Relaxed structures from a DFT study of Bi on Ta's site at the 1/2⟨111⟩ edge dislocation in Ta (Im-3m)

They can include metastable forms and reference structures, such as a clean host or a free molecule. Learned potentials proposed many of the starting structures, and made any amorphous part.

The defect in the dipole's cell (BiTa413), relaxed in PBEsol with the first 233 atoms held:
414
Lattice="32.7401 0 0 0.522 27.8847 -2.6796 0 0 8.0389" pbc="T T T"
Ta 11.855 17.828 -1.352
Ta 6.124 22.392 -1.351
Ta 9.01 22.459 -1.354
Ta 11.891 22.471 -1.352
Ta 3.021 26.77 -1.357
Ta 6.016 26.922 -1.368
Ta 8.977 27.024 -1.365
Ta 6.289 17.736 -1.341
Ta 9.064 17.816 -1.35
Ta 11.919 27.045 -1.347
Ta 14.866 26.98 -1.337
Ta 6.184 5.792 -0.051
Ta 9.29 5.956 -0.074
Ta 5.526 10.532 -0.064
Ta 8.22 10.731 -0.057
Ta 0.45 1.016 0.001
Ta 18.372 1.148 -0.014
Ta 3.452 1.175 -0.011
Ta 6.456 1.334 -0.024
Ta 15.372 1.312 -0.002
Ta 9.433 1.44 -0.022
Ta 12.394 1.43 0
Ta 24.4 5.441 -0.013
Ta 27.278 5.415 -0.011
Ta 30.16 5.448 -0.01
Ta 0.31 5.53 -0.017
Ta 21.514 5.519 -0.007
Ta 3.221 5.647 -0.031
Ta 18.609 5.633 0.006
Ta 15.654 5.775 0.022
Ta 32.836 10.195 -0.029
Ta 2.827 10.346 -0.049
Ta 16.301 10.52 0.037
Ta 13.612 10.721 0.035
Ta 10.917 10.816 -0.008
Ta 5.425 15.317 -0.012
Ta 8.166 15.443 -0.017
Ta 13.68 15.44 -0.005
Ta 10.923 15.487 -0.01
Ta 5.278 20.05 0.007
Ta 8.097 20.133 -0.005
Ta 13.757 20.134 -0.019
Ta 10.927 20.164 -0.012
Ta 5.075 24.625 -0.025
Ta 8.014 24.724 -0.022
Ta 13.852 24.733 -0.004
Ta 10.933 24.766 -0.014
Ta 12.561 5.95 0.053
Ta 7.46 8.271 1.176
Ta 10.058 8.4 1.231
Ta 26.304 3.124 1.326
Ta 29.222 3.143 1.336
Ta 23.382 3.18 1.318
Ta 32.152 3.226 1.341
Ta 20.44 3.291 1.316
Ta 2.375 3.358 1.334
Ta 17.459 3.445 1.331
Ta 5.379 3.523 1.317
Ta 14.437 3.62 1.349
Ta 8.407 3.675 1.308
Ta 11.422 3.705 1.332
Ta 26.337 7.727 1.329
Ta 29.168 7.74 1.324
Ta 23.509 7.775 1.338
Ta 31.992 7.807 1.313
Ta 2.052 7.918 1.29
Ta 4.8 8.064 1.252
Ta 4.556 12.866 1.307
Ta 7.261 13.045 1.297
Ta 10 13.134 1.318
Ta 7.211 17.77 1.335
Ta 9.994 17.827 1.328
Ta 12.784 17.816 1.326
Ta 4.193 22.325 1.336
Ta 7.087 22.419 1.327
Ta 9.971 22.469 1.326
Ta 12.85 22.462 1.329
Ta 4.022 26.824 1.318
Ta 15.854 26.941 1.343
Ta 7.006 26.964 1.311
Ta 9.959 27.041 1.319
Ta 12.899 27.032 1.338
Ta 20.7 7.869 1.353
Ta 17.931 8 1.388
Ta 15.235 8.176 1.435
Ta 15.479 12.982 1.357
Ta 12.756 13.113 1.352
Ta 4.455 17.65 1.35
Ta 12.629 8.385 1.503
Ta 4.202 5.692 2.644
Ta 7.202 5.856 2.614
Ta 10.363 5.958 2.646
Ta 1.011 10.242 2.645
Ta 3.728 10.404 2.624
Ta 6.424 10.602 2.617
Ta 9.121 10.777 2.63
Ta 1.449 1.067 2.677
Ta 4.454 1.229 2.664
Ta 16.371 1.258 2.674
Ta 7.45 1.376 2.654
Ta 13.385 1.398 2.68
Ta 10.42 1.453 2.664
Ta 25.359 5.426 2.667
Ta 28.238 5.42 2.67
Ta 22.477 5.488 2.669
Ta 31.122 5.47 2.668
Ta 1.277 5.566 2.659
Ta 19.581 5.592 2.681
Ta 16.645 5.724 2.694
Ta 13.601 5.907 2.734
Ta 17.199 10.456 2.713
Ta 14.51 10.66 2.716
Ta 11.815 10.803 2.696
Ta 3.613 15.205 2.676
Ta 6.336 15.366 2.664
Ta 14.595 15.405 2.675
Ta 9.084 15.467 2.664
Ta 11.843 15.481 2.672
Ta 6.216 20.083 2.682
Ta 9.04 20.15 2.671
Ta 11.871 20.161 2.666
Ta 3.096 24.533 2.661
Ta 6.058 24.664 2.655
Ta 8.988 24.746 2.66
Ta 14.828 24.707 2.678
Ta 11.906 24.763 2.67
Ta 8.321 8.349 3.827
Ta 5.696 8.124 3.917
Ta 27.276 3.122 4.009
Ta 21.424 3.248 3.995
Ta 24.357 3.154 4
Ta 30.196 3.165 4.017
Ta 0.395 3.265 4.02
Ta 3.371 3.411 4.008
Ta 18.457 3.39 4.005
Ta 6.389 3.582 3.99
Ta 15.448 3.561 4.022
Ta 9.412 3.696 3.997
Ta 12.428 3.689 4.02
Ta 27.281 7.724 4.008
Ta 0.189 7.84 3.988
Ta 21.633 7.833 4.026
Ta 24.45 7.754 4.015
Ta 30.111 7.757 4.001
Ta 2.975 7.963 3.957
Ta 10.906 8.393 4.021
Ta 2.755 12.745 3.994
Ta 5.456 12.93 3.983
Ta 8.17 13.087 3.979
Ta 10.92 13.139 4.009
Ta 13.668 13.081 4.038
Ta 5.37 17.695 4.024
Ta 8.136 17.797 4.011
Ta 10.925 17.831 4.008
Ta 13.711 17.797 4.004
Ta 5.159 22.36 4.012
Ta 8.049 22.442 4.005
Ta 13.809 22.446 4.009
Ta 10.931 22.473 4.006
Ta 2.019 26.716 4.007
Ta 5.021 26.875 3.994
Ta 16.845 26.896 4.022
Ta 7.993 26.998 3.992
Ta 10.939 27.048 4.005
Ta 13.882 27.01 4.021
Ta 18.849 7.953 4.055
Ta 16.126 8.109 4.093
Ta 13.497 8.335 4.184
Ta 17.372 1.202 5.349
Ta 5.456 1.284 5.339
Ta 8.444 1.413 5.335
Ta 26.318 5.417 5.347
Ta 29.198 5.43 5.35
Ta 23.439 5.462 5.347
Ta 32.085 5.498 5.346
Ta 2.246 5.605 5.333
Ta 5.189 5.74 5.317
Ta 8.249 5.922 5.276
Ta 1.921 10.292 5.318
Ta 4.627 10.466 5.299
Ta 7.32 10.672 5.3
Ta 10.018 10.806 5.327
Ta 7.25 15.409 5.342
Ta 10.004 15.482 5.346
Ta 12.814 20.15 5.343
Ta 9.983 20.16 5.349
Ta 4.088 24.581 5.337
Ta 7.038 24.697 5.336
Ta 9.961 24.76 5.342
Ta 32.195 0.968 5.363
Ta 2.45 1.121 5.352
Ta 11.407 1.449 5.353
Ta 14.378 1.357 5.36
Ta 20.549 5.554 5.356
Ta 17.63 5.677 5.368
Ta 14.644 5.837 5.394
Ta 11.507 5.959 5.377
Ta 18.097 10.394 5.388
Ta 15.404 10.589 5.397
Ta 12.712 10.77 5.39
Ta 4.518 15.263 5.351
Ta 12.762 15.465 5.354
Ta 4.345 20.013 5.374
Ta 7.156 20.11 5.358
Ta 12.879 24.753 5.352
Ta 9.189 8.391 6.52
Ta 3.892 8.011 6.624
Ta 6.586 8.191 6.572
Ta 25.331 3.135 6.682
Ta 28.249 3.129 6.692
Ta 22.405 3.211 6.675
Ta 31.172 3.193 6.699
Ta 1.382 3.31 6.697
Ta 19.451 3.338 6.679
Ta 4.373 3.466 6.682
Ta 16.456 3.501 6.696
Ta 7.401 3.637 6.664
Ta 10.419 3.708 6.684
Ta 13.432 3.663 6.708
Ta 25.393 7.737 6.691
Ta 28.225 7.728 6.686
Ta 22.569 7.802 6.701
Ta 31.052 7.78 6.677
Ta 1.123 7.877 6.66
Ta 19.771 7.909 6.722
Ta 3.656 12.804 6.67
Ta 6.357 12.991 6.659
Ta 14.575 13.037 6.719
Ta 9.083 13.117 6.666
Ta 11.839 13.132 6.7
Ta 17.023 8.051 6.76
Ta 14.357 8.252 6.83
Ta 11.758 8.401 6.805
Ta 25.488 17.113 -1.384
Ta 22.796 17.287 -1.398
Ta 20.094 17.482 -1.391
Ta 17.379 17.644 -1.373
Ta 14.63 17.767 -1.359
Ta 23.573 22.036 -1.405
Ta 20.566 22.21 -1.371
Ta 17.647 22.337 -1.358
Ta 14.765 22.427 -1.352
Ta 26.803 26.437 -1.351
Ta 23.831 26.525 -1.367
Ta 20.843 26.684 -1.356
Ta 28.179 17.104 -1.324
Ta 30.887 17.225 -1.306
Ta 0.841 17.42 -1.307
Ta 3.549 17.596 -1.324
Ta 26.76 21.942 -1.34
Ta 30.014 21.985 -1.296
Ta 33.042 22.155 -1.327
Ta 3.23 22.287 -1.339
Ta 29.77 26.484 -1.339
Ta 32.76 26.614 -1.346
Ta 17.842 26.847 -1.34
Ta 24.675 19.561 -0.27
Ta 22.053 19.766 -0.109
Ta 19.337 19.931 -0.064
Ta 27.269 0.843 -0.007
Ta 24.328 0.877 -0.025
Ta 30.216 0.894 0.003
Ta 21.367 0.99 -0.028
Ta 24.496 10.086 -0.006
Ta 27.284 10.055 -0.012
Ta 30.072 10.092 -0.015
Ta 21.73 10.188 0.003
Ta 18.999 10.334 0.021
Ta 27.301 14.715 -0.025
Ta 24.542 14.807 -0.027
Ta 30.037 14.809 0.02
Ta 21.818 14.953 -0.041
Ta 32.749 14.958 0.011
Ta 2.712 15.145 0
Ta 19.123 15.14 -0.024
Ta 16.414 15.308 -0.011
Ta 27.294 19.483 0.036
Ta 2.501 19.925 0.033
Ta 16.563 20.052 -0.035
Ta 25.772 24.196 -0.008
Ta 28.825 24.202 -0.004
Ta 22.756 24.321 -0.024
Ta 31.851 24.325 0
Ta 2.108 24.486 -0.014
Ta 19.754 24.499 -0.007
Ta 16.785 24.641 0.001
Ta 32.525 19.764 0.062
Ta 29.883 19.56 0.15
Ta 24.554 22.006 1.248
Ta 26.363 12.398 1.33
Ta 29.124 12.424 1.337
Ta 23.609 12.474 1.322
Ta 31.871 12.524 1.333
Ta 20.882 12.621 1.331
Ta 1.853 12.685 1.319
Ta 18.177 12.793 1.344
Ta 26.396 17.011 1.281
Ta 23.67 17.214 1.276
Ta 20.996 17.419 1.284
Ta 18.286 17.588 1.297
Ta 15.549 17.733 1.316
Ta 28.023 21.961 1.328
Ta 1.282 22.203 1.347
Ta 21.542 22.16 1.3
Ta 18.619 22.303 1.315
Ta 15.726 22.401 1.324
Ta 27.788 26.435 1.343
Ta 24.827 26.485 1.317
Ta 30.766 26.524 1.34
Ta 21.841 26.627 1.32
Ta 1.024 26.667 1.331
Ta 18.84 26.794 1.335
Ta 29.081 17.135 1.371
Ta 31.791 17.281 1.371
Ta 1.741 17.483 1.368
Ta 31.063 22.053 1.366
Bi 25.523 19.482 2.525
Ta 22.802 19.696 2.538
Ta 22.724 14.899 2.64
Ta 20.179 19.879 2.62
Ta 17.481 20.016 2.642
Ta 23.776 24.257 2.644
Ta 28.249 0.848 2.677
Ta 22.358 0.945 2.651
Ta 25.31 0.854 2.66
Ta 31.204 0.93 2.684
Ta 19.372 1.095 2.661
Ta 22.649 10.147 2.68
Ta 25.424 10.067 2.67
Ta 28.214 10.06 2.669
Ta 30.996 10.122 2.662
Ta 19.905 10.283 2.694
Ta 25.453 14.753 2.653
Ta 28.206 14.76 2.679
Ta 30.941 14.847 2.699
Ta 0.908 15.022 2.687
Ta 20.02 15.076 2.65
Ta 17.317 15.253 2.665
Ta 0.685 19.825 2.734
Ta 3.425 19.971 2.704
Ta 14.69 20.112 2.657
Ta 26.801 24.169 2.674
Ta 29.824 24.228 2.683
Ta 20.747 24.442 2.669
Ta 32.846 24.378 2.676
Ta 17.767 24.599 2.68
Ta 28.231 19.497 2.799
Ta 30.807 19.628 2.791
Ta 24.528 12.438 4
Ta 27.286 12.398 4.009
Ta 30.042 12.45 4.014
Ta 21.788 12.567 4.003
Ta 32.781 12.572 4.009
Ta 19.077 12.733 4.019
Ta 16.378 12.918 4.032
Ta 24.563 17.097 4
Ta 27.307 17.075 4.023
Ta 29.991 17.173 4.049
Ta 21.879 17.353 3.965
Ta 2.644 17.543 4.041
Ta 19.181 17.528 3.981
Ta 16.464 17.69 3.992
Ta 25.716 21.994 4.019
Ta 22.538 22.102 3.968
Ta 32.044 22.109 4.049
Ta 2.257 22.244 4.026
Ta 19.576 22.263 4.001
Ta 16.686 22.374 4.005
Ta 25.819 26.458 3.995
Ta 28.777 26.456 4.024
Ta 22.841 26.568 3.995
Ta 31.756 26.562 4.017
Ta 19.84 26.738 4.01
Ta 32.686 17.35 4.056
Ta 28.952 21.943 4.063
Ta 23.818 19.62 5.154
Ta 26.289 0.843 5.346
Ta 23.344 0.905 5.332
Ta 20.372 1.037 5.336
Ta 26.354 10.056 5.348
Ta 29.143 10.073 5.347
Ta 31.918 10.155 5.337
Ta 23.621 14.814 5.339
Ta 26.368 14.758 5.339
Ta 20.916 15.017 5.324
Ta 18.218 15.195 5.342
Ta 26.458 19.496 5.328
Ta 21.154 19.825 5.278
Ta 18.414 19.975 5.322
Ta 15.627 20.085 5.334
Ta 24.784 24.239 5.345
Ta 27.796 24.179 5.348
Ta 21.756 24.379 5.343
Ta 29.232 0.868 5.36
Ta 23.571 10.115 5.357
Ta 20.815 10.231 5.367
Ta 29.125 14.78 5.374
Ta 31.846 14.9 5.375
Ta 1.808 15.083 5.363
Ta 15.502 15.359 5.352
Ta 1.585 19.876 5.404
Ta 30.829 24.266 5.366
Ta 1.11 24.43 5.351
Ta 18.756 24.55 5.356
Ta 15.802 24.678 5.36
Ta 29.038 19.509 5.497
Ta 31.641 19.699 5.458
Ta 25.444 12.421 6.683
Ta 28.206 12.404 6.691
Ta 22.698 12.517 6.683
Ta 30.957 12.485 6.693
Ta 0.947 12.628 6.684
Ta 19.978 12.678 6.694
Ta 17.277 12.854 6.708

The defect in the dipole's cell (BiTa413), relaxed in PBEsol with the first 232 atoms held:
414
Lattice="32.7401 0 0 0.522 27.8847 -2.6796 0 0 8.0389" pbc="T T T"
Ta 11.855 17.828 -1.352
Ta 14.636 17.769 -1.359
Ta 6.124 22.392 -1.351
Ta 14.77 22.425 -1.352
Ta 9.01 22.459 -1.354
Ta 11.891 22.471 -1.352
Ta 20.839 26.683 -1.354
Ta 3.021 26.77 -1.357
Ta 6.016 26.922 -1.368
Ta 8.977 27.024 -1.365
Ta 6.289 17.736 -1.341
Ta 9.064 17.816 -1.35
Ta 17.841 26.846 -1.341
Ta 11.919 27.045 -1.347
Ta 14.866 26.98 -1.337
Ta 6.184 5.792 -0.051
Ta 9.29 5.956 -0.074
Ta 5.526 10.532 -0.064
Ta 8.22 10.731 -0.057
Ta 27.271 0.84 -0.009
Ta 24.329 0.877 -0.025
Ta 30.217 0.892 0.003
Ta 0.45 1.016 0.001
Ta 21.366 0.99 -0.026
Ta 18.372 1.148 -0.014
Ta 3.452 1.175 -0.011
Ta 6.456 1.334 -0.024
Ta 15.372 1.312 -0.002
Ta 9.433 1.44 -0.022
Ta 12.394 1.43 0
Ta 24.4 5.441 -0.013
Ta 27.278 5.415 -0.011
Ta 30.16 5.448 -0.01
Ta 0.31 5.53 -0.017
Ta 21.514 5.519 -0.007
Ta 3.221 5.647 -0.031
Ta 18.609 5.633 0.006
Ta 15.654 5.775 0.022
Ta 16.301 10.52 0.037
Ta 13.612 10.721 0.035
Ta 10.917 10.816 -0.008
Ta 8.166 15.443 -0.017
Ta 13.68 15.44 -0.005
Ta 10.923 15.487 -0.01
Ta 8.097 20.133 -0.005
Ta 13.757 20.134 -0.019
Ta 10.927 20.164 -0.012
Ta 5.075 24.625 -0.025
Ta 16.786 24.638 0.001
Ta 8.014 24.724 -0.022
Ta 13.852 24.733 -0.004
Ta 10.933 24.766 -0.014
Ta 12.561 5.95 0.053
Ta 7.46 8.271 1.176
Ta 10.058 8.4 1.231
Ta 26.304 3.124 1.326
Ta 29.222 3.143 1.336
Ta 23.382 3.18 1.318
Ta 32.152 3.226 1.341
Ta 20.44 3.291 1.316
Ta 2.375 3.358 1.334
Ta 17.459 3.445 1.331
Ta 5.379 3.523 1.317
Ta 14.437 3.62 1.349
Ta 8.407 3.675 1.308
Ta 11.422 3.705 1.332
Ta 2.052 7.918 1.29
Ta 4.8 8.064 1.252
Ta 7.261 13.045 1.297
Ta 10 13.134 1.318
Ta 15.557 17.735 1.316
Ta 7.211 17.77 1.335
Ta 9.994 17.827 1.328
Ta 12.784 17.816 1.326
Ta 7.087 22.419 1.327
Ta 15.732 22.398 1.326
Ta 9.971 22.469 1.326
Ta 12.85 22.462 1.329
Ta 1.018 26.662 1.331
Ta 4.022 26.824 1.318
Ta 18.84 26.792 1.334
Ta 15.854 26.941 1.343
Ta 7.006 26.964 1.311
Ta 9.959 27.041 1.319
Ta 12.899 27.032 1.338
Ta 17.931 8 1.388
Ta 15.235 8.176 1.435
Ta 15.479 12.982 1.357
Ta 12.756 13.113 1.352
Ta 12.629 8.385 1.503
Ta 4.202 5.692 2.644
Ta 7.202 5.856 2.614
Ta 10.363 5.958 2.646
Ta 6.424 10.602 2.617
Ta 9.121 10.777 2.63
Ta 28.251 0.848 2.677
Ta 22.357 0.944 2.652
Ta 25.311 0.855 2.658
Ta 31.204 0.927 2.684
Ta 1.449 1.067 2.677
Ta 19.371 1.094 2.661
Ta 4.454 1.229 2.664
Ta 16.371 1.258 2.674
Ta 7.45 1.376 2.654
Ta 13.385 1.398 2.68
Ta 10.42 1.453 2.664
Ta 25.359 5.426 2.667
Ta 28.238 5.42 2.67
Ta 22.477 5.488 2.669
Ta 31.122 5.47 2.668
Ta 1.277 5.566 2.659
Ta 19.581 5.592 2.681
Ta 16.645 5.724 2.694
Ta 13.601 5.907 2.734
Ta 17.199 10.456 2.713
Ta 14.51 10.66 2.716
Ta 11.815 10.803 2.696
Ta 6.336 15.366 2.664
Ta 14.595 15.405 2.675
Ta 9.084 15.467 2.664
Ta 11.843 15.481 2.672
Ta 6.216 20.083 2.682
Ta 9.04 20.15 2.671
Ta 14.699 20.112 2.657
Ta 11.871 20.161 2.666
Ta 3.096 24.533 2.661
Ta 17.771 24.595 2.679
Ta 6.058 24.664 2.655
Ta 8.988 24.746 2.66
Ta 14.828 24.707 2.678
Ta 11.906 24.763 2.67
Ta 8.321 8.349 3.827
Ta 5.696 8.124 3.917
Ta 27.276 3.122 4.009
Ta 21.424 3.248 3.995
Ta 24.357 3.154 4
Ta 30.196 3.165 4.017
Ta 0.395 3.265 4.02
Ta 3.371 3.411 4.008
Ta 18.457 3.39 4.005
Ta 6.389 3.582 3.99
Ta 15.448 3.561 4.022
Ta 9.412 3.696 3.997
Ta 12.428 3.689 4.02
Ta 2.975 7.963 3.957
Ta 10.906 8.393 4.021
Ta 5.456 12.93 3.983
Ta 16.379 12.921 4.033
Ta 8.17 13.087 3.979
Ta 10.92 13.139 4.009
Ta 13.668 13.081 4.038
Ta 8.136 17.797 4.011
Ta 10.925 17.831 4.008
Ta 13.711 17.797 4.004
Ta 5.159 22.36 4.012
Ta 8.049 22.442 4.005
Ta 13.809 22.446 4.009
Ta 16.695 22.367 4.003
Ta 10.931 22.473 4.006
Ta 2.019 26.716 4.007
Ta 19.839 26.737 4.01
Ta 5.021 26.875 3.994
Ta 16.845 26.896 4.022
Ta 7.993 26.998 3.992
Ta 10.939 27.048 4.005
Ta 13.882 27.01 4.021
Ta 18.849 7.953 4.055
Ta 16.126 8.109 4.093
Ta 13.497 8.335 4.184
Ta 26.291 0.843 5.343
Ta 23.344 0.906 5.332
Ta 20.37 1.039 5.337
Ta 17.372 1.202 5.349
Ta 5.456 1.284 5.339
Ta 8.444 1.413 5.335
Ta 26.318 5.417 5.347
Ta 29.198 5.43 5.35
Ta 23.439 5.462 5.347
Ta 32.085 5.498 5.346
Ta 2.246 5.605 5.333
Ta 5.189 5.74 5.317
Ta 8.249 5.922 5.276
Ta 4.627 10.466 5.299
Ta 7.32 10.672 5.3
Ta 10.018 10.806 5.327
Ta 7.25 15.409 5.342
Ta 10.004 15.482 5.346
Ta 12.814 20.15 5.343
Ta 15.638 20.085 5.333
Ta 9.983 20.16 5.349
Ta 4.088 24.581 5.337
Ta 7.038 24.697 5.336
Ta 9.961 24.76 5.342
Ta 29.233 0.866 5.36
Ta 32.195 0.968 5.363
Ta 2.45 1.121 5.352
Ta 11.407 1.449 5.353
Ta 14.378 1.357 5.36
Ta 20.549 5.554 5.356
Ta 17.63 5.677 5.368
Ta 14.644 5.837 5.394
Ta 11.507 5.959 5.377
Ta 15.404 10.589 5.397
Ta 12.712 10.77 5.39
Ta 15.508 15.362 5.352
Ta 12.762 15.465 5.354
Ta 7.156 20.11 5.358
Ta 18.76 24.547 5.355
Ta 15.805 24.675 5.359
Ta 12.879 24.753 5.352
Ta 9.189 8.391 6.52
Ta 3.892 8.011 6.624
Ta 6.586 8.191 6.572
Ta 25.331 3.135 6.682
Ta 28.249 3.129 6.692
Ta 22.405 3.211 6.675
Ta 31.172 3.193 6.699
Ta 1.382 3.31 6.697
Ta 19.451 3.338 6.679
Ta 4.373 3.466 6.682
Ta 16.456 3.501 6.696
Ta 7.401 3.637 6.664
Ta 10.419 3.708 6.684
Ta 13.432 3.663 6.708
Ta 19.771 7.909 6.722
Ta 6.357 12.991 6.659
Ta 14.575 13.037 6.719
Ta 9.083 13.117 6.666
Ta 11.839 13.132 6.7
Ta 17.023 8.051 6.76
Ta 14.357 8.252 6.83
Ta 11.758 8.401 6.805
Ta 25.49 17.129 -1.442
Ta 22.798 17.291 -1.412
Ta 20.098 17.486 -1.394
Ta 17.383 17.65 -1.375
Ta 23.571 22.046 -1.411
Ta 26.726 21.965 -1.374
Ta 20.577 22.21 -1.378
Ta 17.657 22.334 -1.362
Ta 26.803 26.444 -1.359
Ta 23.83 26.53 -1.363
Ta 30.898 17.229 -1.296
Ta 0.849 17.424 -1.286
Ta 3.552 17.599 -1.318
Ta 29.959 21.979 -1.263
Ta 33.018 22.153 -1.313
Ta 3.223 22.287 -1.335
Ta 29.77 26.483 -1.339
Ta 32.757 26.609 -1.342
Ta 28.225 17.096 -1.23
Ta 24.705 19.547 -0.198
Ta 22.072 19.777 -0.113
Ta 19.352 19.933 -0.066
Ta 24.492 10.086 -0.011
Ta 27.282 10.051 -0.012
Ta 30.073 10.088 -0.013
Ta 21.727 10.19 0
Ta 32.838 10.195 -0.025
Ta 2.828 10.344 -0.047
Ta 18.997 10.335 0.02
Ta 27.287 14.733 -0.012
Ta 24.542 14.814 -0.044
Ta 30.031 14.812 0.018
Ta 21.822 14.96 -0.046
Ta 32.753 14.958 0.021
Ta 2.714 15.143 0.005
Ta 19.123 15.142 -0.03
Ta 5.429 15.315 -0.012
Ta 16.413 15.311 -0.011
Ta 27.295 19.523 -0.016
Ta 2.497 19.927 0.043
Ta 5.282 20.052 0.008
Ta 16.57 20.055 -0.031
Ta 25.78 24.217 -0.021
Ta 28.803 24.211 -0.002
Ta 22.762 24.325 -0.032
Ta 31.826 24.311 0.011
Ta 2.101 24.481 -0.01
Ta 19.753 24.496 -0.011
Ta 32.516 19.771 0.093
Ta 29.884 19.541 0.177
Ta 26.352 17.095 1.203
Ta 24.618 21.986 1.243
Ta 26.335 7.721 1.33
Ta 29.17 7.736 1.322
Ta 23.508 7.773 1.338
Ta 31.995 7.803 1.315
Ta 26.365 12.403 1.33
Ta 29.14 12.378 1.313
Ta 23.603 12.478 1.313
Ta 31.88 12.522 1.337
Ta 20.881 12.624 1.326
Ta 1.856 12.682 1.323
Ta 18.178 12.796 1.342
Ta 4.559 12.866 1.309
Ta 23.682 17.233 1.274
Ta 20.994 17.426 1.265
Ta 18.294 17.601 1.295
Ta 27.844 21.965 1.35
Ta 21.568 22.163 1.293
Ta 4.195 22.326 1.338
Ta 18.628 22.295 1.312
Ta 27.79 26.443 1.334
Ta 24.822 26.493 1.316
Ta 30.764 26.516 1.341
Ta 21.838 26.628 1.321
Ta 20.699 7.867 1.351
Ta 29.087 17.127 1.416
Ta 31.784 17.287 1.39
Ta 1.746 17.483 1.372
Ta 4.462 17.65 1.351
Ta 31.01 22.036 1.391
Ta 1.272 22.2 1.357
Ta 25.549 19.533 2.477
Ta 22.953 19.703 2.544
Ta 1.014 10.238 2.649
Ta 3.729 10.403 2.625
Ta 28.236 14.644 2.629
Ta 25.443 14.766 2.64
Ta 22.729 14.903 2.632
Ta 20.023 15.077 2.642
Ta 20.266 19.892 2.596
Ta 17.502 20.018 2.64
Ta 23.766 24.271 2.645
Ta 28.212 10.047 2.672
Ta 22.645 10.149 2.675
Ta 25.418 10.062 2.666
Ta 30.999 10.117 2.666
Ta 19.903 10.282 2.692
Ta 30.95 14.844 2.703
Ta 0.921 15.012 2.689
Ta 3.618 15.204 2.679
Ta 17.318 15.258 2.662
Ta 0.683 19.834 2.747
Ta 3.423 19.974 2.707
Ta 26.785 24.2 2.667
Ta 29.811 24.221 2.69
Ta 20.752 24.441 2.662
Ta 32.837 24.371 2.683
Ta 28.168 19.551 2.762
Ta 30.762 19.618 2.834
Ta 24.482 17.175 3.936
Ta 25.636 21.943 3.946
Ta 24.448 7.749 4.014
Ta 27.28 7.717 4.007
Ta 0.189 7.84 3.99
Ta 21.633 7.833 4.023
Ta 30.113 7.752 4.001
Ta 24.523 12.443 3.994
Ta 27.283 12.371 4.006
Ta 30.044 12.444 4.019
Ta 21.786 12.569 4
Ta 32.784 12.571 4.013
Ta 2.757 12.741 3.997
Ta 19.077 12.736 4.017
Bi 27.288 17.013 4.006
Ta 21.844 17.365 3.952
Ta 2.657 17.545 4.049
Ta 19.188 17.547 3.968
Ta 5.376 17.696 4.025
Ta 16.469 17.695 3.99
Ta 22.551 22.111 3.967
Ta 2.252 22.247 4.031
Ta 19.598 22.256 3.986
Ta 25.813 26.458 3.996
Ta 28.78 26.451 4.019
Ta 22.836 26.575 3.997
Ta 31.758 26.559 4.02
Ta 30.096 17.173 4.079
Ta 32.738 17.361 4.065
Ta 28.943 21.94 4.069
Ta 32.034 22.102 4.053
Ta 23.826 19.624 5.186
Ta 26.421 19.552 5.249
Ta 26.352 10.047 5.343
Ta 23.567 10.114 5.348
Ta 29.147 10.064 5.347
Ta 31.921 10.153 5.339
Ta 1.923 10.289 5.321
Ta 23.625 14.846 5.312
Ta 20.914 15.012 5.324
Ta 18.22 15.201 5.336
Ta 21.165 19.841 5.271
Ta 18.427 19.978 5.31
Ta 24.775 24.229 5.327
Ta 27.799 24.198 5.348
Ta 21.754 24.385 5.335
Ta 20.811 10.232 5.364
Ta 18.096 10.393 5.387
Ta 26.337 14.643 5.384
Ta 29.129 14.766 5.373
Ta 31.845 14.901 5.382
Ta 1.813 15.077 5.372
Ta 4.522 15.262 5.354
Ta 1.582 19.887 5.421
Ta 4.35 20.015 5.377
Ta 30.82 24.26 5.373
Ta 1.098 24.426 5.356
Ta 29.038 19.532 5.538
Ta 31.633 19.696 5.475
Ta 25.392 7.733 6.693
Ta 28.226 7.722 6.684
Ta 22.567 7.798 6.699
Ta 31.054 7.777 6.677
Ta 1.124 7.875 6.662
Ta 25.426 12.377 6.699
Ta 28.202 12.403 6.682
Ta 22.688 12.52 6.677
Ta 30.965 12.478 6.701
Ta 0.95 12.628 6.687
Ta 19.976 12.677 6.691
Ta 3.657 12.802 6.673
Ta 17.276 12.857 6.707
